Relaxed structures: Fm-3m PbSe(100) on P3121 Te(10-10)

4 cells of PbSe(100) on 3 of Te(10-10), with [011] along [1-210]; the film is strained by +2.8% and +2.7% in the plane and −0.6% along its normal. The learned potential PET-MAD placed the film on the substrate, for up to three pairs of terminations. DFT then relaxed up to 6 Å on each side of the interface, with the rest of the substrate held and the rest of the film rigid, and the same atoms of each slab alone.

The interface (32 Pb, 32 Se and 54 Te atoms), relaxed in r2SCAN+rVV10:
118
Lattice="4.4666 0 0 0 17.851 0 0 0 60.48" pbc="T T F"
Te 2.749 5.838 7.329
Te 2.749 11.788 7.329
Te 2.749 17.738 7.329
Te 1.069 1.902 8.241
Te 1.069 7.852 8.241
Te 1.069 13.802 8.241
Te 2.817 3.876 9.353
Te 2.817 9.826 9.353
Te 2.817 15.777 9.353
Te 0.573 5.936 11.249
Te 0.573 11.886 11.249
Te 0.573 17.837 11.249
Te 3.282 1.983 12.262
Te 3.282 7.934 12.262
Te 3.282 13.884 12.262
Te 0.592 3.967 13.288
Te 0.592 9.917 13.288
Te 0.592 15.868 13.288
Te 2.826 0 15.104
Te 2.826 5.95 15.104
Te 2.826 11.901 15.104
Te 1.048 1.983 16.131
Te 1.048 7.934 16.131
Te 1.048 13.884 16.131
Te 2.826 3.967 17.157
Te 2.826 9.917 17.157
Te 2.826 15.868 17.157
Te 0.592 0 18.973
Te 0.592 5.95 18.973
Te 0.592 11.901 18.973
Te 3.282 1.983 19.999
Te 3.282 7.934 19.999
Te 3.282 13.884 19.999
Te 0.592 3.967 21.025
Te 0.592 9.917 21.025
Te 0.592 15.868 21.025
Te 2.826 0 22.841
Te 2.826 5.95 22.841
Te 2.826 11.901 22.841
Te 1.048 1.983 23.867
Te 1.048 7.934 23.867
Te 1.048 13.884 23.867
Te 2.814 3.971 24.885
Te 2.82 9.916 24.892
Te 2.801 15.88 24.899
Te 0.629 6.01 26.696
Te 0.553 11.942 26.719
Te 0.581 0.077 26.81
Te 3.355 7.936 27.826
Te 3.259 13.893 27.783
Te 3.305 2.051 27.916
Te 0.63 9.964 28.741
Te 0.584 4.101 28.788
Te 0.495 15.908 28.78
Pb 3.678 6.008 31.731
Se 1.635 8.173 31.729
Se 1.593 12.654 31.723
Pb 3.717 1.466 31.757
Se 1.755 3.695 31.826
Pb 3.585 10.461 31.802
Pb 3.59 14.837 31.796
Se 1.732 17.15 31.796
Se 3.892 1.49 34.687
Pb 1.548 3.731 34.7
Se 3.883 5.965 34.655
Pb 1.527 8.183 34.67
Se 3.873 10.424 34.723
Pb 1.519 12.645 34.682
Se 3.876 14.879 34.685
Pb 1.553 17.128 34.695
Pb 3.849 1.497 37.828
Se 1.616 3.728 37.828
Pb 3.849 5.96 37.828
Se 1.616 8.191 37.828
Pb 3.849 10.422 37.828
Se 1.616 12.654 37.828
Pb 3.849 14.885 37.828
Se 1.616 17.117 37.828
Se 3.849 1.497 40.881
Pb 1.616 3.728 40.881
Se 3.849 5.96 40.881
Pb 1.616 8.191 40.881
Se 3.849 10.422 40.881
Pb 1.616 12.654 40.881
Se 3.849 14.885 40.881
Pb 1.616 17.117 40.881
Pb 3.849 1.497 43.935
Se 1.616 3.728 43.935
Pb 3.849 5.96 43.935
Se 1.616 8.191 43.935
Pb 3.849 10.422 43.935
Se 1.616 12.654 43.935
Pb 3.849 14.885 43.935
Se 1.616 17.117 43.935
Se 3.849 1.497 46.988
Pb 1.616 3.728 46.988
Se 3.849 5.96 46.988
Pb 1.616 8.191 46.988
Se 3.849 10.422 46.988
Pb 1.616 12.654 46.988
Se 3.849 14.885 46.988
Pb 1.616 17.117 46.988
Pb 3.845 1.494 50.218
Se 1.605 3.715 50.195
Pb 3.845 5.957 50.218
Se 1.605 8.178 50.195
Pb 3.845 10.419 50.218
Se 1.605 12.64 50.195
Pb 3.845 14.882 50.218
Se 1.605 17.103 50.195
Pb 1.611 3.738 53.042
Pb 1.611 8.201 53.042
Pb 1.611 12.664 53.042
Pb 1.611 17.126 53.042
Se 3.841 1.479 53.083
Se 3.841 5.941 53.083
Se 3.841 10.404 53.083
Se 3.841 14.867 53.083

The strained slab of Fm-3m PbSe(100) alone (32 Pb and 32 Se atoms), relaxed in r2SCAN+rVV10:
64
Lattice="4.4666 0 0 0 17.851 0 0 0 34.56" pbc="T T F"
Pb 3.701 1.5 6.637
Se 1.741 3.72 6.609
Pb 3.701 5.965 6.636
Se 1.74 8.185 6.611
Pb 3.701 10.428 6.637
Se 1.74 12.646 6.611
Pb 3.701 14.889 6.633
Se 1.74 17.107 6.609
Se 3.909 1.488 9.497
Pb 1.623 3.726 9.485
Se 3.907 5.951 9.492
Pb 1.621 8.192 9.486
Se 3.906 10.413 9.496
Pb 1.621 12.651 9.486
Se 3.907 14.875 9.493
Pb 1.622 17.116 9.485
Pb 3.839 1.498 12.695
Se 1.605 3.729 12.695
Pb 3.839 5.96 12.695
Se 1.605 8.192 12.695
Pb 3.839 10.423 12.695
Se 1.605 12.654 12.695
Pb 3.839 14.886 12.695
Se 1.605 17.117 12.695
Se 3.839 1.498 15.749
Pb 1.605 3.729 15.749
Se 3.839 5.96 15.749
Pb 1.605 8.192 15.749
Se 3.839 10.423 15.749
Pb 1.605 12.654 15.749
Se 3.839 14.886 15.749
Pb 1.605 17.117 15.749
Pb 3.839 1.498 18.802
Se 1.605 3.729 18.802
Pb 3.839 5.96 18.802
Se 1.605 8.192 18.802
Pb 3.839 10.423 18.802
Se 1.605 12.654 18.802
Pb 3.839 14.886 18.802
Se 1.605 17.117 18.802
Se 3.839 1.498 21.856
Pb 1.605 3.729 21.856
Se 3.839 5.96 21.856
Pb 1.605 8.192 21.856
Se 3.839 10.423 21.856
Pb 1.605 12.654 21.856
Se 3.839 14.886 21.856
Pb 1.605 17.117 21.856
Pb 3.835 1.494 25.085
Se 1.595 3.715 25.063
Pb 3.835 5.957 25.085
Se 1.595 8.178 25.063
Pb 3.835 10.42 25.085
Se 1.595 12.641 25.063
Pb 3.835 14.883 25.085
Se 1.595 17.104 25.063
Pb 1.6 3.739 27.91
Pb 1.6 8.201 27.91
Pb 1.6 12.664 27.91
Pb 1.6 17.127 27.91
Se 3.831 1.479 27.951
Se 3.831 5.942 27.951
Se 3.831 10.405 27.951
Se 3.831 14.867 27.951
